Relaxed structures from a DFT study of SiClCH3 adsorbed on Si-terminated MnP-type RhSi(011) (axes b < a < c)

They can include metastable forms and reference structures, such as a clean host or a free molecule. Learned potentials proposed many of the starting structures, and made any amorphous part.

A slab (CClH3Rh48Si49), relaxed in rev-vdW-DF2 with the first 48 atoms held:
102
Lattice="13.2151 0 0 -5.5688 11.9845 0 0 0 25" pbc="T T F"
Si 12.645 1.027 6
Si 5.431 1.414 6
Si 7.949 4.023 6
Si 0.735 4.41 6
Si 3.253 7.019 6
Si 9.255 7.406 6
Si -1.443 10.016 6
Si 4.559 10.403 6
Rh 10.353 0.718 6.726
Rh 1.421 2.201 6.726
Rh 5.657 3.714 6.726
Rh 9.94 5.197 6.726
Rh 0.961 6.71 6.726
Rh 5.244 8.194 6.726
Rh -3.735 9.707 6.726
Rh 0.548 11.19 6.726
Rh 3.475 0.243 6.992
Rh 7.711 1.756 6.992
Rh -1.221 3.239 6.992
Rh 3.015 4.752 6.992
Rh 7.298 6.235 6.992
Rh -1.681 7.748 6.992
Rh 2.602 9.231 6.992
Rh 6.838 10.744 6.992
Si 3.701 2.543 7.718
Si 9.702 2.93 7.718
Si -0.995 5.539 7.718
Si 5.006 5.926 7.718
Si 7.524 8.535 7.718
Si 0.31 8.922 7.718
Si 2.828 11.531 7.718
Si -4.386 11.918 7.718
Si 0.161 2.173 8.795
Si 6.162 2.559 8.795
Si 8.68 5.169 8.795
Si 1.466 5.556 8.795
Si 3.984 8.165 8.795
Si -3.23 8.552 8.795
Si -0.712 11.161 8.795
Si 5.289 11.548 8.795
Rh 6.848 0.35 9.521
Rh 11.084 1.863 9.521
Rh 2.152 3.346 9.521
Rh 6.388 4.859 9.521
Rh -2.544 6.343 9.521
Rh 1.692 7.856 9.521
Rh 5.975 9.339 9.521
Rh -3.004 10.852 9.521
Rh 4.225 1.399 9.739
Rh -0.467 4.397 9.729
Rh 3.744 5.911 9.728
Rh -0.949 8.91 9.739
Rh 3.35 10.388 9.737
Rh 7.564 11.907 9.734
Rh 8.464 2.942 9.778
Rh 8.03 7.38 9.767
Si 10.473 4.091 10.447
Si 9.116 0.706 10.504
Si 1.928 1.083 10.481
Si 4.417 3.707 10.471
Si -0.261 6.705 10.491
Si 5.729 7.086 10.47
Si 8.248 9.707 10.48
Si 1.061 10.071 10.486
Si 6.993 3.764 11.628
Si 9.459 6.477 11.627
Si 5.627 0.456 11.664
Si 11.689 0.796 11.666
Si 0.903 3.46 11.662
Si 2.328 6.793 11.665
Si 4.753 9.457 11.662
Si -2.376 9.788 11.665
Rh -1.418 3.177 12.24
Rh 3.315 0.174 12.27
Rh 7.705 1.574 12.309
Rh 2.999 4.575 12.263
Rh -1.681 7.574 12.289
Rh 2.46 9.155 12.273
Rh 6.839 10.578 12.283
Rh 7.19 6.103 12.41
Rh 0.701 1.172 12.495
Rh 5.002 2.635 12.482
Rh 0.321 5.639 12.509
Rh 4.575 7.143 12.517
Rh 8.835 8.633 12.491
Rh -0.15 10.149 12.503
Rh 4.144 11.628 12.524
Rh 9.193 4.156 12.624
Si 2.695 2.346 13.042
Si 5.2 4.922 13.049
Si -1.971 5.341 13.03
Si 0.557 7.943 13.047
Si -4.145 10.944 13.038
Si 9.929 1.939 13.092
Si 6.535 8.359 13.05
Si 1.836 11.326 13.063
Si 8.118 5.292 14.4
H 9.651 7.091 15.16
Cl 6.848 4.109 15.626
C 8.963 6.393 15.661
H 8.202 6.97 16.21
H 9.522 5.783 16.387

A slab (CClH3Rh48Si49), relaxed in rev-vdW-DF2 with the first 48 atoms held:
102
Lattice="13.2151 0 0 -5.5688 11.9845 0 0 0 25" pbc="T T F"
Si 12.645 1.027 6
Si 5.431 1.414 6
Si 7.949 4.023 6
Si 0.735 4.41 6
Si 3.253 7.019 6
Si 9.255 7.406 6
Si -1.443 10.016 6
Si 4.559 10.403 6
Rh 10.353 0.718 6.726
Rh 1.421 2.201 6.726
Rh 5.657 3.714 6.726
Rh 9.94 5.197 6.726
Rh 0.961 6.71 6.726
Rh 5.244 8.194 6.726
Rh -3.735 9.707 6.726
Rh 0.548 11.19 6.726
Rh 3.475 0.243 6.992
Rh 7.711 1.756 6.992
Rh -1.221 3.239 6.992
Rh 3.015 4.752 6.992
Rh 7.298 6.235 6.992
Rh -1.681 7.748 6.992
Rh 2.602 9.231 6.992
Rh 6.838 10.744 6.992
Si 3.701 2.543 7.718
Si 9.702 2.93 7.718
Si -0.995 5.539 7.718
Si 5.006 5.926 7.718
Si 7.524 8.535 7.718
Si 0.31 8.922 7.718
Si 2.828 11.531 7.718
Si -4.386 11.918 7.718
Si 0.161 2.173 8.795
Si 6.162 2.559 8.795
Si 8.68 5.169 8.795
Si 1.466 5.556 8.795
Si 3.984 8.165 8.795
Si -3.23 8.552 8.795
Si -0.712 11.161 8.795
Si 5.289 11.548 8.795
Rh 6.848 0.35 9.521
Rh 11.084 1.863 9.521
Rh 2.152 3.346 9.521
Rh 6.388 4.859 9.521
Rh -2.544 6.343 9.521
Rh 1.692 7.856 9.521
Rh 5.975 9.339 9.521
Rh -3.004 10.852 9.521
Rh 4.224 1.39 9.734
Rh 8.444 2.927 9.729
Rh -0.475 4.392 9.739
Rh 3.747 5.919 9.739
Rh 8.043 7.384 9.728
Rh -0.947 8.914 9.737
Rh 3.361 10.414 9.778
Rh 7.569 11.891 9.767
Si 9.125 0.735 10.447
Si 1.941 1.084 10.48
Si 4.429 3.703 10.481
Si 10.451 4.087 10.491
Si -0.27 6.704 10.486
Si 5.76 7.066 10.472
Si 8.272 9.68 10.47
Si 1.059 10.063 10.504
Si 11.717 0.821 11.626
Si 4.726 9.426 11.628
Si 5.624 0.449 11.666
Si 0.923 3.468 11.665
Si 7.017 3.775 11.662
Si 9.44 6.472 11.664
Si 2.302 6.793 11.664
Si -2.382 9.793 11.662
Rh 7.738 1.55 12.24
Rh 3.324 0.172 12.283
Rh -1.378 3.165 12.289
Rh 3.021 4.578 12.27
Rh 7.145 6.145 12.262
Rh -1.689 7.587 12.273
Rh 2.44 9.149 12.308
Rh 6.764 10.59 12.41
Rh 0.719 1.164 12.492
Rh 5.027 2.628 12.495
Rh 9.239 4.165 12.509
Rh 0.312 5.638 12.504
Rh 4.541 7.145 12.483
Rh 8.81 8.657 12.516
Rh -0.157 10.156 12.524
Rh 4.155 11.587 12.624
Si 9.933 1.961 13.029
Si 2.717 2.351 13.038
Si 5.251 4.931 13.042
Si -1.986 5.35 13.047
Si 6.532 8.287 13.049
Si 0.542 7.935 13.063
Si -4.129 10.946 13.05
Si 1.833 11.319 13.092
Si 5.639 11.098 14.399
H 12.201 1.263 15.153
Cl 5.099 9.456 15.632
C 11.857 0.346 15.655
H 7.131 11.882 16.203
H 11.069 0.598 16.382

A slab (CClH3Rh48Si49), relaxed in rev-vdW-DF2 with the first 48 atoms held:
102
Lattice="13.2151 0 0 -5.5688 11.9845 0 0 0 25" pbc="T T F"
Si 12.645 1.027 6
Si 5.431 1.414 6
Si 7.949 4.023 6
Si 0.735 4.41 6
Si 3.253 7.019 6
Si 9.255 7.406 6
Si -1.443 10.016 6
Si 4.559 10.403 6
Rh 10.353 0.718 6.726
Rh 1.421 2.201 6.726
Rh 5.657 3.714 6.726
Rh 9.94 5.197 6.726
Rh 0.961 6.71 6.726
Rh 5.244 8.194 6.726
Rh -3.735 9.707 6.726
Rh 0.548 11.19 6.726
Rh 3.475 0.243 6.992
Rh 7.711 1.756 6.992
Rh -1.221 3.239 6.992
Rh 3.015 4.752 6.992
Rh 7.298 6.235 6.992
Rh -1.681 7.748 6.992
Rh 2.602 9.231 6.992
Rh 6.838 10.744 6.992
Si 3.701 2.543 7.718
Si 9.702 2.93 7.718
Si -0.995 5.539 7.718
Si 5.006 5.926 7.718
Si 7.524 8.535 7.718
Si 0.31 8.922 7.718
Si 2.828 11.531 7.718
Si -4.386 11.918 7.718
Si 0.161 2.173 8.795
Si 6.162 2.559 8.795
Si 8.68 5.169 8.795
Si 1.466 5.556 8.795
Si 3.984 8.165 8.795
Si -3.23 8.552 8.795
Si -0.712 11.161 8.795
Si 5.289 11.548 8.795
Rh 6.848 0.35 9.521
Rh 11.084 1.863 9.521
Rh 2.152 3.346 9.521
Rh 6.388 4.859 9.521
Rh -2.544 6.343 9.521
Rh 1.692 7.856 9.521
Rh 5.975 9.339 9.521
Rh -3.004 10.852 9.521
Rh 4.223 1.391 9.736
Rh 8.443 2.928 9.727
Rh -0.474 4.393 9.737
Rh 3.748 5.92 9.739
Rh 8.043 7.385 9.728
Rh -0.946 8.913 9.737
Rh 3.361 10.414 9.781
Rh 7.568 11.889 9.776
Si 9.121 0.74 10.44
Si 1.94 1.084 10.487
Si 4.429 3.703 10.481
Si 10.451 4.088 10.49
Si -0.268 6.704 10.486
Si 5.759 7.066 10.47
Si 8.271 9.68 10.469
Si 1.06 10.061 10.508
Si 11.717 0.82 11.624
Si 4.727 9.423 11.63
Si 5.626 0.451 11.666
Si 0.924 3.468 11.664
Si 7.019 3.773 11.662
Si 9.445 6.47 11.662
Si 2.306 6.797 11.667
Si -2.376 9.796 11.66
Rh 7.738 1.552 12.243
Rh 3.327 0.175 12.288
Rh -1.377 3.17 12.278
Rh 3.022 4.578 12.271
Rh 7.15 6.143 12.254
Rh -1.686 7.588 12.273
Rh 2.445 9.149 12.324
Rh 6.758 10.581 12.443
Rh 0.717 1.162 12.495
Rh 5.028 2.629 12.496
Rh 9.241 4.167 12.51
Rh 0.313 5.639 12.503
Rh 4.544 7.144 12.492
Rh 8.816 8.658 12.51
Rh -0.153 10.157 12.528
Rh 4.154 11.59 12.594
Si 9.937 1.963 13.028
Si 2.718 2.352 13.04
Si 5.253 4.929 13.04
Si -1.984 5.35 13.049
Si 6.543 8.279 13.033
Si -4.123 10.945 13.05
Si 0.544 7.934 13.065
Si 1.836 11.324 13.09
Si 5.576 11.095 14.409
H 4.492 9.03 15.26
Cl 11.985 0.675 15.548
C 4.981 9.898 15.727
H 5.823 9.563 16.353
H 4.253 10.408 16.377

A slab (CClH3Rh48Si49), relaxed in rev-vdW-DF2 with the first 48 atoms held:
102
Lattice="13.2151 0 0 -5.5688 11.9845 0 0 0 25" pbc="T T F"
Si 12.645 1.027 6
Si 5.431 1.414 6
Si 7.949 4.023 6
Si 0.735 4.41 6
Si 3.253 7.019 6
Si 9.255 7.406 6
Si -1.443 10.016 6
Si 4.559 10.403 6
Rh 10.353 0.718 6.726
Rh 1.421 2.201 6.726
Rh 5.657 3.714 6.726
Rh 9.94 5.197 6.726
Rh 0.961 6.71 6.726
Rh 5.244 8.194 6.726
Rh -3.735 9.707 6.726
Rh 0.548 11.19 6.726
Rh 3.475 0.243 6.992
Rh 7.711 1.756 6.992
Rh -1.221 3.239 6.992
Rh 3.015 4.752 6.992
Rh 7.298 6.235 6.992
Rh -1.681 7.748 6.992
Rh 2.602 9.231 6.992
Rh 6.838 10.744 6.992
Si 3.701 2.543 7.718
Si 9.702 2.93 7.718
Si -0.995 5.539 7.718
Si 5.006 5.926 7.718
Si 7.524 8.535 7.718
Si 0.31 8.922 7.718
Si 2.828 11.531 7.718
Si -4.386 11.918 7.718
Si 0.161 2.173 8.795
Si 6.162 2.559 8.795
Si 8.68 5.169 8.795
Si 1.466 5.556 8.795
Si 3.984 8.165 8.795
Si -3.23 8.552 8.795
Si -0.712 11.161 8.795
Si 5.289 11.548 8.795
Rh 6.848 0.35 9.521
Rh 11.084 1.863 9.521
Rh 2.152 3.346 9.521
Rh 6.388 4.859 9.521
Rh -2.544 6.343 9.521
Rh 1.692 7.856 9.521
Rh 5.975 9.339 9.521
Rh -3.004 10.852 9.521
Rh 4.221 1.393 9.721
Rh 8.45 2.922 9.738
Rh 3.747 5.915 9.738
Rh 8.045 7.388 9.731
Rh -0.951 8.92 9.735
Rh 7.572 11.883 9.748
Rh -0.477 4.388 9.766
Rh 3.365 10.41 9.765
Si 9.117 0.714 10.498
Si 1.925 1.084 10.484
Si 4.427 3.7 10.484
Si 10.451 4.083 10.506
Si -0.27 6.711 10.479
Si 5.754 7.084 10.482
Si 8.26 9.691 10.501
Si 1.061 10.073 10.483
Si 11.739 0.807 11.486
Si 5.607 0.466 11.656
Si 0.916 3.434 11.69
Si 7.015 3.789 11.669
Si 9.441 6.474 11.664
Si 2.323 6.79 11.665
Si 4.783 9.47 11.67
Si -2.422 9.814 11.689
Rh 3.29 0.201 12.227
Rh 7.729 1.566 12.273
Rh 3.006 4.562 12.27
Rh 7.14 6.166 12.263
Rh -1.685 7.592 12.263
Rh 2.462 9.183 12.276
Rh -1.377 3.114 12.364
Rh 5.017 2.638 12.502
Rh 9.245 4.178 12.518
Rh 0.318 5.639 12.49
Rh 4.544 7.167 12.5
Rh 8.819 8.652 12.493
Rh -0.164 10.166 12.495
Rh 6.808 10.607 12.474
Rh 0.666 1.117 12.636
Rh 4.23 11.658 12.616
Si 5.237 4.948 13.034
Si -1.975 5.358 13.044
Si 0.55 7.954 13.023
Si 9.9 1.994 13.107
Si 2.7 2.329 13.087
Si 6.534 8.326 13.101
Si 1.845 11.334 13.053
Si -4.062 10.917 13.331
Si 11.885 0.443 13.941
Cl -3.688 10.653 15.389
C 11.785 0.547 15.818
H 11.695 1.593 16.141
H 12.711 0.117 16.229
H 5.351 11.957 16.178

A slab (CClH3Rh48Si49), relaxed in rev-vdW-DF2 with the first 48 atoms held:
102
Lattice="13.2151 0 0 -5.5688 11.9845 0 0 0 25" pbc="T T F"
Si 12.645 1.027 6
Si 5.431 1.414 6
Si 7.949 4.023 6
Si 0.735 4.41 6
Si 3.253 7.019 6
Si 9.255 7.406 6
Si -1.443 10.016 6
Si 4.559 10.403 6
Rh 10.353 0.718 6.726
Rh 1.421 2.201 6.726
Rh 5.657 3.714 6.726
Rh 9.94 5.197 6.726
Rh 0.961 6.71 6.726
Rh 5.244 8.194 6.726
Rh -3.735 9.707 6.726
Rh 0.548 11.19 6.726
Rh 3.475 0.243 6.992
Rh 7.711 1.756 6.992
Rh -1.221 3.239 6.992
Rh 3.015 4.752 6.992
Rh 7.298 6.235 6.992
Rh -1.681 7.748 6.992
Rh 2.602 9.231 6.992
Rh 6.838 10.744 6.992
Si 3.701 2.543 7.718
Si 9.702 2.93 7.718
Si -0.995 5.539 7.718
Si 5.006 5.926 7.718
Si 7.524 8.535 7.718
Si 0.31 8.922 7.718
Si 2.828 11.531 7.718
Si -4.386 11.918 7.718
Si 0.161 2.173 8.795
Si 6.162 2.559 8.795
Si 8.68 5.169 8.795
Si 1.466 5.556 8.795
Si 3.984 8.165 8.795
Si -3.23 8.552 8.795
Si -0.712 11.161 8.795
Si 5.289 11.548 8.795
Rh 6.848 0.35 9.521
Rh 11.084 1.863 9.521
Rh 2.152 3.346 9.521
Rh 6.388 4.859 9.521
Rh -2.544 6.343 9.521
Rh 1.692 7.856 9.521
Rh 5.975 9.339 9.521
Rh -3.004 10.852 9.521
Rh 4.224 1.395 9.736
Rh 8.448 2.927 9.742
Rh -0.474 4.381 9.715
Rh 3.745 5.916 9.732
Rh 8.051 7.388 9.735
Rh -0.951 8.911 9.736
Rh 3.349 10.381 9.735
Rh 7.57 11.907 9.732
Si -0.267 6.691 10.448
Si 9.128 0.707 10.486
Si 1.933 1.078 10.485
Si 4.426 3.705 10.481
Si 10.466 4.081 10.488
Si 5.755 7.074 10.479
Si 8.254 9.693 10.473
Si 1.068 10.064 10.476
Si -2.387 9.813 11.638
Si 5.622 0.468 11.67
Si 11.706 0.78 11.667
Si 0.912 3.445 11.655
Si 7.004 3.778 11.664
Si 9.469 6.395 11.672
Si 2.296 6.782 11.673
Si 4.733 9.443 11.665
Rh -1.387 3.136 12.248
Rh -1.743 7.611 12.24
Rh 3.324 0.17 12.278
Rh 7.716 1.57 12.27
Rh 3.003 4.577 12.255
Rh 7.145 6.151 12.256
Rh 2.432 9.137 12.273
Rh 6.846 10.55 12.255
Rh 0.267 5.614 12.426
Rh 0.722 1.157 12.503
Rh 5.01 2.642 12.503
Rh 9.23 4.141 12.473
Rh 4.537 7.15 12.497
Rh 8.851 8.62 12.498
Rh -0.158 10.145 12.473
Rh 4.146 11.616 12.501
Si 2.708 2.346 13.043
Si 5.24 4.944 13.039
Si 6.541 8.323 13.026
Si -4.151 10.933 13.047
Si 1.837 11.316 13.044
Si 9.947 1.934 13.068
Si 0.524 7.913 13.077
Si -1.979 5.22 13.328
Si -2.117 7.182 14.528
H 8.819 7.443 15.433
Cl -0.238 7.623 15.586
C -3.394 7.723 15.789
H -3.358 8.812 15.941
H -3.199 7.221 16.749
